Relaxed point defects in MgB9N (R-3m)

Each is one defect in a periodic cell, named by the atoms that it adds and removes. Nearby atoms may have rearranged, and its site needn't be the most stable one. Unless it was free, the lattice is the bulk crystal's, which may come from another functional.

One interstitial Ga atom (B72GaMg8N8, charge +3), relaxed in r2SCAN:
89
Lattice="-5.4778 -3.1626 6.6623 0 6.3252 6.6623 -5.4778 3.1626 -6.6623" pbc="T T T"
B -6.377 2.643 -5.312
B -4.606 2.642 -5.313
B -5.492 4.177 -5.313
B -7.36 2.074 -4.059
B -3.617 2.074 -4.06
B -5.489 5.317 -4.062
Mg -5.484 3.158 -2.917
N -5.489 3.154 -0.82
B -5.488 1.599 -0.438
B -6.836 3.933 -0.44
B -4.142 3.931 -0.441
B -9.515 0.831 0.316
B -6.97 0.813 0.299
B -4.011 0.817 0.299
B -1.466 0.828 0.314
B -8.258 3.043 0.299
B -2.727 3.045 0.297
B -6.775 5.604 0.3
B -4.203 5.602 0.298
B -5.493 7.802 0.314
N -8.227 1.574 0.646
N -2.753 1.576 0.643
N -5.488 6.314 0.643
Ga -5.487 3.159 1.074
B -1.864 4.215 1.349
B -2.759 5.766 1.349
B -6.385 -0.516 1.351
B -4.596 -0.515 1.351
B -5.493 0.996 1.355
B -9.117 4.216 1.351
B -7.363 4.233 1.358
B -3.618 4.235 1.355
B -8.222 5.765 1.351
B -7.361 -1.087 2.598
B -3.618 -1.085 2.597
B -10.099 3.655 2.598
B -0.88 3.654 2.597
B -8.227 6.897 2.595
B -2.752 6.897 2.595
Mg -8.329 1.515 2.742
Mg -2.644 1.508 2.738
Mg -5.492 6.441 2.739
B -5.489 2.069 2.767
B -6.43 3.699 2.77
B -4.546 3.699 2.771
B -8.223 -0.591 4.049
B -2.759 -0.591 4.049
Mg -5.488 -0.222 3.976
B -10.099 2.66 4.047
B -0.883 2.659 4.047
Mg -8.416 4.847 3.977
Mg -2.57 4.84 3.975
B -7.367 7.391 4.047
B -3.615 7.392 4.047
B -6.368 2.647 4.125
B -4.612 2.647 4.128
B -5.489 4.167 4.13
B -8.187 0.553 5.285
B -2.789 0.552 5.287
B -9.09 2.118 5.285
B -7.336 2.088 5.332
B -3.641 2.088 5.335
B -1.887 2.115 5.286
B -5.488 5.287 5.335
B -6.391 6.793 5.286
B -4.588 6.793 5.286
N -5.49 -0.008 6.025
N -8.228 4.735 6.025
N -2.752 4.734 6.024
B -6.759 0.738 6.343
B -4.219 0.734 6.344
B -8.217 3.263 6.343
B -2.756 3.263 6.345
B -6.95 5.465 6.344
B -4.029 5.468 6.345
B -1.47 5.475 6.349
B -5.488 -1.489 6.35
B -9.51 5.478 6.351
B -6.769 2.416 6.993
B -4.208 2.412 6.995
B -5.492 4.636 6.995
N -5.489 3.155 7.326
Mg -5.494 3.152 9.392
B -5.491 1 10.709
B -7.356 4.23 10.708
B -3.627 4.23 10.707
B -5.488 2.131 11.97
B -6.373 3.665 11.97
B -4.604 3.665 11.97

One interstitial Ga atom (B72GaMg8N8, charge +1), loosely relaxed in r2SCAN:
89
Lattice="-5.4778 -3.1626 6.6623 0 6.3252 6.6623 -5.4778 3.1626 -6.6623" pbc="T T T"
B -6.372 2.641 -5.296
B -4.594 2.618 -5.318
B -5.502 4.189 -5.319
B -7.412 2.043 -4.095
B -3.605 1.976 -4.062
B -5.557 5.36 -4.064
Mg -6.006 2.994 -2.55
N -5.471 3.162 -0.621
B -5.462 1.671 -0.33
B -6.759 3.914 -0.319
B -4.182 3.905 -0.312
B -9.522 0.821 0.273
B -6.939 0.812 0.25
B -4.021 0.835 0.319
B -1.467 0.831 0.324
B -8.242 3.063 0.25
B -2.733 3.063 0.322
B -6.76 5.581 0.324
B -4.187 5.579 0.327
B -5.486 7.79 0.326
N -8.236 1.565 0.457
N -2.746 1.578 0.653
N -5.479 6.31 0.662
B -5.475 1.029 1.348
B -3.595 4.242 1.35
B -1.85 4.238 1.335
B -2.726 5.755 1.334
B -6.385 -0.52 1.355
B -4.619 -0.516 1.354
B -9.117 4.209 1.357
B -7.324 4.229 1.352
B -8.23 5.741 1.356
Mg -7.491 2.015 2.211
B -7.36 -1.132 2.606
B -3.659 -1.107 2.599
B -5.368 2.199 2.622
B -10.132 3.664 2.608
B -6.252 3.738 2.624
B -4.534 3.704 2.624
B -0.918 3.735 2.624
B -2.692 6.815 2.62
B -8.26 6.87 2.6
Mg -2.758 1.638 2.72
Mg -5.448 6.336 2.739
Ga -9.282 0.927 3.183
Mg -5.548 -0.051 3.922
Mg -8.291 4.716 3.928
B -2.806 -0.605 4.035
Mg -2.678 4.78 3.977
B -7.394 7.369 4.037
B -8.142 -0.672 4.097
B -6.284 2.692 4.079
B -4.558 2.691 4.073
B -0.895 2.667 4.061
B -10.12 2.752 4.091
B -5.424 4.192 4.072
B -3.603 7.365 4.063
B -8.192 0.534 5.326
B -2.746 0.568 5.282
B -9.105 2.114 5.326
B -7.319 2.093 5.295
B -3.615 2.098 5.318
B -1.858 2.098 5.311
B -5.465 5.301 5.316
B -6.352 6.824 5.28
B -4.583 6.821 5.308
N -5.478 -0.014 5.996
N -8.222 4.74 5.998
N -2.747 4.733 6.051
B -5.496 -1.498 6.332
B -6.754 0.738 6.337
B -4.209 0.738 6.331
B -8.21 3.259 6.339
B -9.516 5.466 6.333
B -6.937 5.468 6.329
B -2.742 3.254 6.36
B -4.028 5.479 6.358
B -1.467 5.471 6.372
B -6.756 2.418 6.964
B -4.199 2.409 6.985
B -5.486 4.64 6.983
N -5.477 3.158 7.305
Mg -5.586 3.094 9.381
B -5.573 1.049 10.72
B -7.342 4.124 10.715
B -3.656 4.208 10.708
B -5.507 2.125 11.991
B -6.381 3.642 11.989
B -4.633 3.641 11.957

One interstitial Ga atom (B72GaMg8N8, charge -1), loosely relaxed in r2SCAN:
89
Lattice="-5.4778 -3.1626 6.6623 0 6.3252 6.6623 -5.4778 3.1626 -6.6623" pbc="T T T"
B -6.363 2.648 -5.305
B -4.555 2.639 -5.343
B -5.467 4.219 -5.344
B -7.405 2.047 -4.094
B -3.491 2.037 -4.124
B -5.458 5.442 -4.128
Ga -4.531 3.706 -3.213
Mg -6.22 2.729 -2.114
N -5.477 3.16 -0.345
B -4.183 3.907 -0.3
B -5.453 1.673 -0.216
B -6.753 3.923 -0.218
B -9.494 0.84 0.28
B -6.929 0.815 0.319
B -4.004 0.83 0.328
B -1.443 0.839 0.314
B -8.234 3.074 0.318
B -2.72 3.071 0.305
B -6.757 5.6 0.328
B -4.175 5.592 0.305
B -5.47 7.813 0.313
N -8.212 1.58 0.595
N -2.73 1.584 0.657
N -5.468 6.327 0.658
B -6.343 -0.557 1.329
B -4.592 -0.537 1.319
B -3.593 4.248 1.343
B -1.846 4.247 1.323
B -9.129 4.268 1.328
B -8.236 5.776 1.318
B -2.72 5.762 1.322
B -5.482 0.975 1.384
B -7.372 4.248 1.383
B -7.26 -1.161 2.586
B -3.656 -1.123 2.566
Mg -7.94 1.73 2.624
B -5.456 2.157 2.615
B -6.336 3.679 2.616
B -4.587 3.674 2.582
B -10.111 3.776 2.585
B -0.9 3.786 2.613
B -2.647 6.813 2.612
B -8.275 6.877 2.565
Mg -2.531 1.598 2.73
Mg -5.355 6.49 2.73
Mg -5.541 -0.073 3.903
Mg -8.308 4.718 3.902
Mg -2.604 4.82 3.922
B -8.118 -0.585 3.985
B -2.846 -0.63 4.021
B -10.04 2.743 3.983
B -4.566 2.675 4.027
B -0.811 2.703 4.035
B -5.442 4.19 4.028
B -7.443 7.332 4.019
B -3.539 7.429 4.037
B -6.303 2.682 4.075
B -8.192 0.542 5.284
B -2.737 0.55 5.297
B -9.1 2.117 5.283
B -7.328 2.091 5.287
B -3.584 2.097 5.273
B -1.804 2.088 5.288
B -5.451 5.329 5.273
B -6.365 6.836 5.298
B -4.568 6.876 5.289
N -5.469 0.002 5.981
N -8.208 4.746 5.981
N -2.725 4.749 5.996
B -5.473 -1.485 6.321
B -6.757 0.738 6.322
B -4.19 0.745 6.314
B -8.214 3.262 6.322
B -2.719 3.265 6.312
B -9.498 5.485 6.321
B -6.925 5.482 6.314
B -4.008 5.496 6.312
B -1.443 5.488 6.346
B -6.755 2.422 6.939
B -4.185 2.428 6.931
B -5.464 4.644 6.931
N -5.468 3.165 7.242
Mg -5.6 3.088 9.325
B -5.548 1.113 10.677
B -7.282 4.12 10.676
B -3.687 4.193 10.668
B -5.482 2.148 11.975
B -6.355 3.66 11.974
B -4.611 3.659 11.952

One interstitial Ga atom (B72GaMg8N8, atomic moments summing to 0.6 μB), loosely relaxed in r2SCAN:
89
Lattice="-5.4778 -3.1626 6.6623 0 6.3252 6.6623 -5.4778 3.1626 -6.6623" pbc="T T T"
B -6.362 2.646 -5.298
B -4.583 2.614 -5.312
B -5.499 4.199 -5.314
B -3.598 1.96 -4.05
B -7.397 2.052 -4.093
B -5.571 5.373 -4.053
Mg -5.952 3.033 -2.543
N -5.477 3.16 -0.582
B -5.461 1.668 -0.323
B -6.761 3.916 -0.31
B -4.189 3.901 -0.305
B -6.938 0.814 0.239
B -8.24 3.063 0.24
B -9.514 0.825 0.279
B -4.022 0.834 0.326
B -1.46 0.833 0.322
B -2.735 3.061 0.319
B -6.762 5.58 0.332
B -4.188 5.579 0.324
B -5.48 7.796 0.324
N -8.225 1.571 0.42
N -2.744 1.575 0.657
N -5.48 6.313 0.665
B -3.599 4.24 1.35
B -1.854 4.24 1.327
B -2.726 5.751 1.326
B -6.389 -0.524 1.351
B -4.621 -0.521 1.359
B -5.482 1.02 1.352
B -9.124 4.207 1.354
B -7.335 4.225 1.357
B -8.235 5.741 1.362
Mg -7.544 1.974 2.218
B -7.357 -1.148 2.603
B -3.65 -1.104 2.604
B -5.383 2.194 2.622
B -10.145 3.672 2.605
B -6.265 3.725 2.625
B -4.541 3.7 2.624
B -0.926 3.774 2.624
B -2.663 6.791 2.619
B -8.253 6.876 2.606
Mg -2.72 1.664 2.724
Mg -5.41 6.364 2.743
Ga -9.365 0.889 3.245
Mg -5.584 -0.066 3.918
Mg -8.319 4.687 3.922
B -2.787 -0.594 4.032
Mg -2.652 4.797 3.979
B -7.376 7.379 4.034
B -8.161 -0.699 4.093
B -10.152 2.75 4.089
B -6.291 2.688 4.078
B -4.564 2.69 4.072
B -0.913 2.708 4.058
B -5.427 4.188 4.07
B -3.575 7.329 4.06
B -8.205 0.521 5.318
B -2.736 0.58 5.277
B -9.123 2.11 5.319
B -7.33 2.087 5.288
B -3.613 2.104 5.316
B -1.857 2.112 5.314
B -5.459 5.299 5.314
B -6.336 6.825 5.274
B -4.57 6.815 5.309
N -5.479 -0.011 5.99
N -8.22 4.738 5.991
N -2.744 4.734 6.054
B -5.492 -1.498 6.334
B -6.762 0.735 6.33
B -4.207 0.74 6.322
B -8.216 3.254 6.331
B -9.514 5.469 6.335
B -6.933 5.467 6.321
B -2.741 3.255 6.365
B -4.026 5.479 6.362
B -1.461 5.475 6.371
B -6.762 2.414 6.954
B -4.201 2.409 6.982
B -5.487 4.638 6.98
N -5.481 3.155 7.297
Mg -5.593 3.088 9.37
B -5.575 1.082 10.705
B -7.313 4.106 10.701
B -3.642 4.216 10.716
B -5.498 2.134 11.991
B -6.369 3.645 11.989
B -4.624 3.646 11.961

One interstitial Ga atom (B72GaMg8N8, charge +2, atomic moments summing to 0.7 μB), loosely relaxed in r2SCAN:
89
Lattice="-5.4778 -3.1626 6.6623 0 6.3252 6.6623 -5.4778 3.1626 -6.6623" pbc="T T T"
B -6.382 2.636 -5.312
B -4.608 2.626 -5.335
B -5.501 4.173 -5.337
B -7.405 2.047 -4.095
B -5.541 5.315 -4.053
B -3.635 2.018 -4.05
Mg -6.037 2.974 -2.512
N -5.468 3.163 -0.601
B -5.461 1.672 -0.322
B -6.757 3.913 -0.309
B -4.184 3.904 -0.294
B -9.521 0.82 0.26
B -6.939 0.811 0.253
B -4.02 0.835 0.318
B -1.476 0.827 0.313
B -8.243 3.063 0.255
B -2.737 3.06 0.331
B -6.76 5.581 0.325
B -4.191 5.577 0.335
B -5.494 7.784 0.316
N -8.237 1.564 0.469
N -2.745 1.576 0.652
N -5.48 6.311 0.661
B -1.843 4.236 1.345
B -2.724 5.764 1.344
B -6.384 -0.514 1.353
B -4.617 -0.517 1.355
B -5.469 1.028 1.351
B -9.113 4.207 1.357
B -7.322 4.232 1.356
B -3.593 4.243 1.36
B -8.23 5.742 1.358
Mg -7.461 2.02 2.211
B -7.357 -1.113 2.603
B -3.652 -1.103 2.598
B -5.363 2.2 2.625
B -10.117 3.658 2.606
B -6.249 3.74 2.627
B -4.535 3.703 2.628
B -0.895 3.67 2.605
B -8.252 6.874 2.599
B -2.738 6.868 2.601
Mg -2.789 1.604 2.717
Mg -5.484 6.326 2.737
Ga -9.323 0.919 3.142
Mg -5.512 -0.015 3.924
Mg -8.235 4.727 3.927
B -2.806 -0.604 4.037
Mg -2.744 4.747 3.968
B -7.392 7.37 4.038
B -8.2 -0.631 4.092
B -10.115 2.684 4.089
B -6.286 2.691 4.082
B -4.562 2.688 4.08
B -0.911 2.67 4.063
B -5.428 4.19 4.078
B -3.608 7.353 4.064
B -8.206 0.548 5.335
B -2.747 0.566 5.286
B -9.099 2.095 5.336
B -7.316 2.095 5.3
B -3.615 2.097 5.321
B -1.858 2.094 5.315
B -5.466 5.302 5.318
B -6.352 6.826 5.282
B -4.585 6.822 5.311
N -5.478 -0.013 5.996
N -8.221 4.74 5.997
N -2.752 4.73 6.038
B -5.492 -1.495 6.32
B -6.75 0.741 6.338
B -4.209 0.738 6.333
B -8.205 3.262 6.339
B -9.512 5.468 6.321
B -6.937 5.468 6.33
B -2.742 3.254 6.36
B -4.027 5.478 6.358
B -1.472 5.468 6.354
B -6.753 2.42 6.971
B -4.199 2.41 6.986
B -5.485 4.64 6.983
N -5.474 3.16 7.31
Mg -5.49 3.152 9.382
B -5.508 1.001 10.724
B -7.352 4.204 10.718
B -3.648 4.211 10.709
B -4.63 3.642 11.948
B -5.504 2.119 11.972
B -6.384 3.647 11.97
